Relaxed surfaces of I2Pd20Mn5Ni (P4mm)

Miller indices refer to the conventional cell with roughly a = 3.9 Å, c = 29.5 Å. A slab's termination, or an adsorbate's site, needn't be the most stable one. Unless it was free, the lattice is the bulk crystal's, which may come from another functional.

A (001) slab (2 I, 5 Mn, 1 Ni and 20 Pd atoms, net moment 6.7 μB), relaxed in RPBE with the first 22 atoms held:
28
Lattice="3.9238 0 0 0 3.9238 0 0 0 41.6587" pbc="T T F"
Mn 0 0 11.038
Pd 1.962 1.962 11.038
Pd 1.962 0 13.007
Pd 0 1.962 13.007
Pd 0 0 14.974
Mn 1.962 1.962 14.987
Pd 1.962 0 16.947
Pd 0 1.962 16.947
Pd 0 0 18.919
Mn 1.962 1.962 18.914
Pd 1.962 0 20.889
Pd 0 1.962 20.889
Mn 0 0 22.868
Pd 1.962 1.962 22.865
Pd 1.962 0 24.842
Pd 0 1.962 24.842
Mn 0 0 26.81
Pd 1.962 1.962 26.817
Pd 1.962 0 28.782
Pd 0 1.962 28.782
Ni 1.962 1.962 30.639
Pd 0 0 30.706
I 1.962 1.962 7.053
Pd 1.962 0 9.058
Pd 0 1.962 9.058
Pd 1.962 0 32.62
Pd 0 1.962 32.62
I 0 0 34.613

A (001) slab with H added as an adsorbate (1 H, 4 I, 10 Mn, 2 Ni and 40 Pd atoms, net moment 12.8 μB), relaxed in RPBE with the first 50 atoms held:
57
Lattice="3.9238 3.9238 0 -3.9238 3.9238 0 0 0 41.6587" pbc="T T F"
I -1.962 1.962 5.803
I 1.962 1.962 5.803
Pd 0 1.962 7.808
Pd -1.962 3.924 7.808
Pd 1.962 3.924 7.808
Pd 0 5.886 7.808
Mn 0 0 9.788
Pd -1.962 1.962 9.788
Pd 1.962 1.962 9.788
Mn 0 3.924 9.788
Pd 0 1.962 11.757
Pd -1.962 3.924 11.757
Pd 1.962 3.924 11.757
Pd 0 5.886 11.757
Pd 0 0 13.724
Mn -1.962 1.962 13.737
Mn 1.962 1.962 13.737
Pd 0 3.924 13.724
Pd 0 1.962 15.697
Pd -1.962 3.924 15.697
Pd 1.962 3.924 15.697
Pd 0 5.886 15.697
Pd 0 0 17.669
Mn -1.962 1.962 17.664
Mn 1.962 1.962 17.664
Pd 0 3.924 17.669
Pd 0 1.962 19.639
Pd -1.962 3.924 19.639
Pd 1.962 3.924 19.639
Pd 0 5.886 19.639
Mn 0 0 21.618
Pd -1.962 1.962 21.615
Pd 1.962 1.962 21.615
Mn 0 3.924 21.618
Pd 0 1.962 23.592
Pd -1.962 3.924 23.592
Pd 1.962 3.924 23.592
Pd 0 5.886 23.592
Mn 0 0 25.56
Pd -1.962 1.962 25.567
Pd 1.962 1.962 25.567
Mn 0 3.924 25.56
Pd 0 1.962 27.532
Pd -1.962 3.924 27.532
Pd 1.962 3.924 27.532
Pd 0 5.886 27.532
Ni -1.962 1.962 29.389
Ni 1.962 1.962 29.389
Pd 0 0 29.456
Pd 0 3.924 29.456
H -1.962 1.962 31.191
Pd 0.008 1.962 31.399
Pd -1.962 3.932 31.399
Pd 1.962 3.916 31.399
Pd -0.008 5.886 31.399
I 0 0 33.426
I 0 3.924 33.426

A (001) slab with H added as an adsorbate (1 H, 4 I, 10 Mn, 2 Ni and 40 Pd atoms, net moment 13.2 μB), relaxed in RPBE with the first 50 atoms held:
57
Lattice="3.9238 3.9238 0 -3.9238 3.9238 0 0 0 41.6587" pbc="T T F"
I 0 0 5.796
I 0 3.924 5.796
Pd 0 1.962 7.789
Pd -1.962 3.924 7.789
Pd 1.962 3.924 7.789
Pd 0 5.886 7.789
Pd 0 0 9.702
Pd 0 3.924 9.702
Ni -1.962 1.962 9.77
Ni 1.962 1.962 9.77
Pd 0 1.962 11.627
Pd -1.962 3.924 11.627
Pd 1.962 3.924 11.627
Pd 0 5.886 11.627
Mn 0 0 13.598
Pd -1.962 1.962 13.591
Pd 1.962 1.962 13.591
Mn 0 3.924 13.598
Pd 0 1.962 15.567
Pd -1.962 3.924 15.567
Pd 1.962 3.924 15.567
Pd 0 5.886 15.567
Mn 0 0 17.54
Pd -1.962 1.962 17.544
Pd 1.962 1.962 17.544
Mn 0 3.924 17.54
Pd 0 1.962 19.519
Pd -1.962 3.924 19.519
Pd 1.962 3.924 19.519
Pd 0 5.886 19.519
Pd 0 0 21.49
Mn -1.962 1.962 21.495
Mn 1.962 1.962 21.495
Pd 0 3.924 21.49
Pd 0 1.962 23.461
Pd -1.962 3.924 23.461
Pd 1.962 3.924 23.461
Pd 0 5.886 23.461
Pd 0 0 25.435
Mn -1.962 1.962 25.422
Mn 1.962 1.962 25.422
Pd 0 3.924 25.435
Pd 0 1.962 27.401
Pd -1.962 3.924 27.401
Pd 1.962 3.924 27.401
Pd 0 5.886 27.401
Mn 0 0 29.371
Pd -1.962 1.962 29.37
Pd 1.962 1.962 29.37
Mn 0 3.924 29.371
H 0 0 31.41
Pd 0 1.965 31.385
Pd -1.959 3.924 31.385
Pd 1.959 3.924 31.385
Pd 0 5.882 31.385
I -1.962 1.962 33.429
I 1.962 1.962 33.429
